Relaxed crystal structures

Sb2O3 (Pccn), relaxed in PBE:
{"group": "Pccn", "cell": {"a": 5.266, "b": 12.713, "c": 5.54}, "sites": [["Sb", "8e", 0.0578, 0.127, 0.1768], ["O", "4c", 0.25, 0.25, 0.0196], ["O", "8e", 0.1515, 0.0586, 0.8553]]}

Sb2O5 (C2/c), relaxed in PBE:
{"group": "C2/c", "cell": {"a": 12.878, "b": 4.902, "c": 5.521, "beta": 103.54}, "sites": [["Sb", "8f", 0.1381, 0.2619, 0.283], ["O", "4e", 0, 0.0824, 0.25], ["O", "8f", 0.1019, 0.413, 0.9516], ["O", "8f", 0.2977, 0.4203, 0.3768]]}

Sb2O3 (Pnma), relaxed in PBE:
{"group": "Pnma", "cell": {"a": 15.899, "b": 4.247, "c": 6.09}, "sites": [["Sb", "4c", 0.109, 0.25, 0.1846], ["Sb", "4c", 0.335, 0.25, 0.2725], ["O", "4c", 0.1529, 0.25, 0.8745], ["O", "4c", 0.2143, 0.25, 0.3577], ["O", "4c", 0.3792, 0.25, 0.5873]]}

Sb2O3 (Ama2), relaxed in PBE:
{"group": "Ama2", "cell": {"a": 4.248, "b": 17.319, "c": 6.094}, "sites": [["Sb", "4b", 0.25, 0.1206, 0.1846], ["Sb", "4b", 0.25, 0.3283, 0.2725], ["O", "4b", 0.25, 0.1601, 0.8736], ["O", "4b", 0.25, 0.2176, 0.3566], ["O", "4b", 0.25, 0.3683, 0.5873]]}

Sb2O3 (C2/m), relaxed in PBE:
{"group": "C2/m", "cell": {"a": 16.061, "b": 4.242, "c": 6.33, "beta": 102.84}, "sites": [["Sb", "4i", 0.3406, 0, 0.7593], ["Sb", "4i", 0.1111, 0, 0.8101], ["O", "4i", 0.2146, 0, 0.6912], ["O", "4i", 0.3742, 0, 0.0898], ["O", "4i", 0.1523, 0, 0.1356]]}

Sb2O3 (P-3m1), relaxed in PBE:
{"group": "P-3m1", "cell": {"a": 8.073, "c": 8.981}, "sites": [["Sb", "6i", 0.1837, 0.8163, 0.1725], ["Sb", "2d", "1/3", "2/3", 0.8386], ["O", "6i", 0.4559, 0.5441, 0.2296], ["O", "6i", 0.2089, 0.7911, 0.9528]]}

Sb2O3 (Cmc21), relaxed in PBE:
{"group": "Cmc2_1", "cell": {"a": 4.247, "b": 16.113, "c": 6.096}, "sites": [["Sb", "4a", 0, 0.1108, 0.1846], ["Sb", "4a", 0, 0.3336, 0.2737], ["O", "4a", 0, 0.1548, 0.8755], ["O", "4a", 0, 0.2146, 0.3584], ["O", "4a", 0, 0.3771, 0.588]]}

Sb2O3 (P42/nmc), relaxed in PBE:
{"group": "P4_2/nmc", "origin": 2, "cell": {"a": 7.685, "c": 6.08}, "sites": [["Sb", "8g", 0.25, 0.0039, 0.0366], ["O", "4d", 0.25, 0.25, 0.1436], ["O", "8f", 0.0549, 0.9451, 0.25]]}
